Relaxed structures: Pnma PtSi(011) on P21/c GeS2(001)

3 cells of PtSi(011) on 1 of GeS2(001), with [01-1] along [100]; the film is strained by −3.2% and −4.2% in the plane and +4.7% along its normal. The learned potential PET-MAD placed the film on the substrate, for up to three pairs of terminations. DFT then relaxed up to 6 Å on each side of the interface, with the rest of the substrate held and the rest of the film rigid, and the same atoms of each slab alone.

The interface (32 Ge, 48 Pt, 64 S and 48 Si atoms), relaxed in r2SCAN+rVV10:
192
Lattice="6.7167 0 0 0 16.1174 0 0 0 48" pbc="T T F"
S 4.19 5.237 6.936
S 0.811 5.28 6.944
S 2.165 1.76 7.091
S 5.541 8.606 7.218
S 1.497 14.319 7.295
S 4.841 12.149 7.37
S 4.791 15.656 8.209
Ge 2.595 16.022 8.244
Ge 2.499 5.55 8.343
Ge 5.955 10.474 8.349
S 1.433 10.85 8.281
Ge 5.853 4.895 8.36
Ge 1.462 12.935 9.027
Ge 4.803 13.602 9.046
Ge 1.343 2.411 9.067
S 5.87 2.808 9.122
S 2.524 7.586 9.241
Ge 4.719 7.967 9.199
S 2.47 4.095 10.007
S 5.807 6.244 10.123
S 1.758 0.553 10.216
S 5.147 9.828 10.335
S 6.496 13.305 10.436
S 3.112 13.293 10.453
S 0.726 2.716 12.749
S 4.127 2.712 12.729
S 2.064 6.241 12.823
S 1.42 9.818 13.022
S 5.468 15.525 13.005
S 4.747 11.985 13.181
S 4.699 8.467 13.912
Ge 2.501 8.097 13.964
Ge 2.426 2.441 14.134
S 1.357 13.26 14.065
Ge 5.881 13.653 14.143
Ge 5.768 3.103 14.166
Ge 1.264 5.595 14.809
Ge 4.718 10.5 14.818
Ge 1.376 11.161 14.786
S 5.787 5.201 14.887
Ge 4.643 0.039 14.988
S 2.446 0.409 15.04
S 2.397 3.926 15.771
S 5.724 1.759 15.93
S 1.676 7.466 15.947
S 5.081 14.3 16.129
S 3.017 10.771 16.223
S 6.418 10.775 16.203
S 0.641 5.343 18.478
S 4.042 5.347 18.459
S 1.978 1.818 18.553
S 5.383 8.651 18.735
S 1.335 14.358 18.751
S 4.662 12.191 18.91
S 4.613 15.709 19.641
Ge 2.416 16.079 19.694
S 1.271 10.916 19.794
Ge 5.683 4.956 19.896
Ge 2.341 5.618 19.864
Ge 5.795 10.523 19.872
Ge 1.178 2.464 20.539
Ge 1.291 13.015 20.516
Ge 4.633 13.676 20.547
S 5.702 2.857 20.617
Ge 4.558 8.02 20.717
S 2.36 7.65 20.77
S 2.312 4.132 21.501
S 1.59 0.592 21.676
S 5.638 6.3 21.66
S 4.995 9.876 21.859
S 6.332 13.402 21.933
S 2.931 13.405 21.952
S 1.899 10.034 23.709
S 2.267 6.249 24.171
S 4.233 2.835 24.541
S 1.086 2.823 24.571
S 4.43 12.086 24.84
Ge 2.486 8.327 24.944
S 1.126 13.133 24.978
S 5.046 15.722 24.981
Ge 0.533 10.92 25.348
Ge 5.823 13.777 25.497
Ge 6.004 3.293 25.725
S 4.58 8.607 25.675
Ge 1.223 5.999 26.122
Ge 2.682 2.394 26.208
S 5.832 5.476 26.161
Ge 4.266 10.636 26.532
S 1.229 8.09 26.805
S 2.737 4.762 27.329
Ge 4.297 16.074 27.313
S 2.037 15.333 27.434
S 2.316 10.993 27.598
S 5.137 13.699 27.697
S 6.349 2.361 27.755
S 5.768 10.77 28.247
Si 5.828 8.834 29.326
Si 5.832 3.602 29.442
Si 2.446 4.425 29.461
Si 2.441 9.862 29.479
Si 2.387 15.155 29.48
Si 5.867 14.35 29.616
Pt 4.421 0.016 30.396
Pt 4.457 5.373 30.427
Pt 1.075 8.046 30.361
Pt 4.526 10.759 30.431
Pt 1.112 2.681 30.524
Pt 3.903 8.099 30.496
Pt 3.889 2.732 30.595
Pt 0.548 5.335 30.559
Pt 1.142 13.41 30.571
Pt 0.509 16.07 30.726
Pt 0.613 10.688 30.834
Pt 3.91 13.494 30.756
Si 2.515 0.95 31.546
Si 5.84 1.751 31.533
Si 2.51 6.36 31.484
Si 5.856 7.106 31.521
Si 2.594 11.685 31.567
Si 5.888 12.479 31.619
Si 4.201 9.71 32.543
Si 0.791 3.699 32.603
Si 4.143 4.38 32.562
Si 0.794 8.987 32.573
Si 4.144 15.159 32.594
Si 0.793 14.44 32.666
Pt 6.11 0.036 33.511
Pt 2.768 2.684 33.485
Pt 6.119 5.401 33.453
Pt 2.784 8.037 33.468
Pt 6.162 10.752 33.53
Pt 2.783 13.42 33.521
Pt 2.224 0.011 33.915
Pt 5.585 2.714 33.884
Pt 2.236 5.378 33.867
Pt 5.6 8.064 33.882
Pt 2.279 10.723 33.871
Pt 5.591 13.442 33.931
Si 4.219 0.977 34.827
Si 0.857 1.752 34.817
Si 4.228 6.329 34.816
Si 0.873 7.099 34.814
Si 4.245 11.678 34.821
Si 0.884 12.462 34.819
Si 2.55 3.619 35.745
Si 5.92 4.443 35.75
Si 2.55 8.991 35.745
Si 5.92 9.815 35.75
Si 2.55 14.364 35.745
Si 5.92 15.188 35.75
Pt 1.199 0.017 36.691
Pt 4.551 2.682 36.682
Pt 1.199 5.389 36.691
Pt 4.551 8.054 36.682
Pt 1.199 10.761 36.691
Pt 4.551 13.427 36.682
Pt 0.671 2.716 37.1
Pt 4.039 5.353 37.103
Pt 0.671 8.088 37.1
Pt 4.039 10.726 37.103
Pt 0.671 13.46 37.1
Pt 4.039 16.098 37.103
Si 6.011 0.99 38.019
Si 2.654 1.709 38.012
Si 6.011 6.362 38.019
Si 2.654 7.081 38.012
Si 6.011 11.735 38.019
Si 2.654 12.454 38.012
Si 4.315 3.66 39.021
Si 0.956 4.42 39.021
Si 4.315 9.033 39.021
Si 0.956 9.792 39.021
Si 4.315 14.405 39.021
Si 0.956 15.164 39.021
Pt 2.925 0.051 39.902
Pt 6.283 2.655 39.9
Pt 2.925 5.424 39.902
Pt 6.283 8.028 39.9
Pt 2.925 10.796 39.902
Pt 6.283 13.4 39.9
Pt 2.376 2.717 40.162
Pt 5.736 5.36 40.172
Pt 2.376 8.089 40.162
Pt 5.736 10.733 40.172
Pt 2.376 13.462 40.162
Pt 5.736 16.105 40.172
Si 1.026 0.9 41.071
Si 4.383 1.806 41.068
Si 1.026 6.273 41.071
Si 4.383 7.179 41.068
Si 1.026 11.646 41.071
Si 4.383 12.551 41.068

The slab of P21/c GeS2(001) alone (32 Ge and 64 S atoms), relaxed in r2SCAN+rVV10:
96
Lattice="6.7167 0 0 0 16.1174 0 0 0 34.56" pbc="T T F"
S 4.19 5.237 6.874
S 0.811 5.28 6.881
S 2.165 1.76 7.028
S 5.541 8.606 7.155
S 1.497 14.319 7.232
S 4.841 12.149 7.308
S 4.791 15.656 8.147
S 1.433 10.85 8.218
Ge 2.595 16.022 8.181
Ge 5.853 4.895 8.297
Ge 2.499 5.55 8.28
Ge 5.955 10.474 8.287
Ge 1.343 2.411 9.004
Ge 1.462 12.935 8.965
Ge 4.803 13.602 8.983
S 5.87 2.808 9.06
Ge 4.719 7.967 9.136
S 2.524 7.586 9.178
S 2.47 4.095 9.944
S 5.807 6.244 10.06
S 1.758 0.553 10.153
S 5.147 9.828 10.273
S 3.112 13.293 10.39
S 6.496 13.305 10.373
S 0.726 2.716 12.686
S 4.127 2.712 12.667
S 2.064 6.241 12.76
S 5.468 15.525 12.943
S 1.42 9.818 12.959
S 4.747 11.985 13.118
S 4.699 8.467 13.849
Ge 2.501 8.097 13.902
S 1.357 13.26 14.002
Ge 2.426 2.441 14.072
Ge 5.768 3.103 14.103
Ge 5.881 13.653 14.08
Ge 1.264 5.595 14.747
Ge 1.376 11.161 14.723
S 5.787 5.201 14.825
Ge 4.718 10.5 14.755
Ge 4.643 0.039 14.925
S 2.446 0.409 14.978
S 2.397 3.926 15.709
S 5.724 1.759 15.868
S 1.676 7.466 15.884
S 6.418 10.775 16.141
S 5.081 14.3 16.066
S 3.017 10.771 16.16
S 0.641 5.343 18.416
S 4.042 5.347 18.396
S 1.978 1.818 18.49
S 5.383 8.651 18.672
S 1.335 14.358 18.689
S 4.662 12.191 18.848
S 4.613 15.709 19.578
Ge 2.416 16.079 19.631
S 1.271 10.916 19.732
Ge 5.683 4.956 19.833
Ge 2.341 5.618 19.801
Ge 5.795 10.523 19.81
Ge 1.178 2.464 20.476
Ge 1.291 13.015 20.453
Ge 4.633 13.676 20.485
S 5.702 2.857 20.554
S 2.36 7.65 20.707
Ge 4.558 8.02 20.655
S 2.312 4.132 21.439
S 1.59 0.592 21.614
S 5.638 6.3 21.597
S 4.995 9.876 21.796
S 2.931 13.405 21.89
S 6.332 13.402 21.87
S 0.563 2.81 24.179
S 3.941 2.811 24.161
S 1.911 6.297 24.272
S 5.288 15.565 24.407
S 1.258 9.885 24.494
S 4.594 12.02 24.616
Ge 2.334 8.152 25.415
S 4.53 8.531 25.376
S 1.183 13.311 25.512
Ge 2.251 2.514 25.574
Ge 5.594 3.18 25.582
Ge 5.708 13.709 25.559
S 5.621 5.273 26.315
Ge 1.1 5.645 26.257
Ge 4.561 10.563 26.278
Ge 1.204 11.221 26.266
Ge 4.453 0.095 26.38
S 2.258 0.463 26.418
S 2.218 3.976 27.242
S 5.554 1.803 27.321
S 1.51 7.512 27.394
S 4.877 14.358 27.532
S 6.247 10.824 27.681
S 2.871 10.885 27.686

The strained slab of Pnma PtSi(011) alone (48 Pt and 48 Si atoms), relaxed in r2SCAN+rVV10:
96
Lattice="6.7167 0 0 0 16.1174 0 0 0 25.6" pbc="T T F"
Si 5.852 3.619 6.961
Si 2.495 4.481 6.963
Si 5.852 8.991 6.961
Si 2.495 9.853 6.963
Si 5.852 14.363 6.961
Si 2.495 15.226 6.963
Pt 4.498 0.025 7.965
Pt 1.14 2.701 7.961
Pt 4.498 5.397 7.965
Pt 1.14 8.074 7.961
Pt 4.498 10.77 7.965
Pt 1.14 13.446 7.961
Pt 3.912 2.746 8.177
Pt 0.554 5.352 8.178
Pt 3.913 8.119 8.176
Pt 0.554 10.725 8.178
Pt 3.912 13.491 8.177
Pt 0.554 16.097 8.178
Si 2.537 0.971 9.034
Si 5.896 1.756 9.033
Si 2.537 6.343 9.034
Si 5.896 7.128 9.032
Si 2.537 11.716 9.034
Si 5.896 12.501 9.032
Si 0.832 3.724 10.068
Si 4.191 4.375 10.072
Si 0.832 9.096 10.068
Si 4.191 9.747 10.072
Si 0.832 14.469 10.068
Si 4.191 15.12 10.072
Pt 6.154 0.034 11.03
Pt 2.792 2.689 11.022
Pt 6.154 5.406 11.03
Pt 2.792 8.062 11.022
Pt 6.154 10.779 11.03
Pt 2.792 13.434 11.022
Pt 2.271 0.011 11.387
Pt 5.626 2.712 11.38
Pt 2.271 5.384 11.387
Pt 5.626 8.084 11.38
Pt 2.271 10.756 11.387
Pt 5.626 13.457 11.38
Si 4.255 0.974 12.32
Si 0.894 1.749 12.318
Si 4.255 6.347 12.32
Si 0.894 7.121 12.318
Si 4.255 11.719 12.32
Si 0.894 12.494 12.318
Si 2.571 3.634 13.251
Si 5.941 4.458 13.256
Si 2.571 9.007 13.251
Si 5.941 9.831 13.256
Si 2.571 14.379 13.251
Si 5.941 15.203 13.256
Pt 1.22 0.032 14.197
Pt 4.572 2.697 14.188
Pt 1.22 5.404 14.197
Pt 4.572 8.07 14.188
Pt 1.22 10.777 14.197
Pt 4.572 13.442 14.188
Pt 0.692 2.731 14.606
Pt 4.06 5.369 14.61
Pt 0.692 8.103 14.606
Pt 4.06 10.741 14.61
Pt 0.692 13.476 14.606
Pt 4.06 16.113 14.61
Si 6.032 1.005 15.525
Si 2.675 1.724 15.519
Si 6.032 6.378 15.525
Si 2.675 7.096 15.519
Si 6.032 11.75 15.525
Si 2.675 12.469 15.519
Si 4.336 3.675 16.527
Si 0.977 4.435 16.527
Si 4.336 9.048 16.527
Si 0.977 9.807 16.527
Si 4.336 14.42 16.527
Si 0.977 15.18 16.527
Pt 2.946 0.067 17.408
Pt 6.304 2.671 17.406
Pt 2.946 5.439 17.408
Pt 6.304 8.043 17.406
Pt 2.946 10.812 17.408
Pt 6.304 13.416 17.406
Pt 5.757 0.003 17.678
Pt 2.397 2.732 17.668
Pt 5.757 5.376 17.678
Pt 2.397 8.104 17.668
Pt 5.757 10.748 17.678
Pt 2.397 13.477 17.668
Si 1.047 0.916 18.577
Si 4.404 1.821 18.574
Si 1.047 6.288 18.577
Si 4.404 7.194 18.574
Si 1.047 11.661 18.577
Si 4.404 12.566 18.574
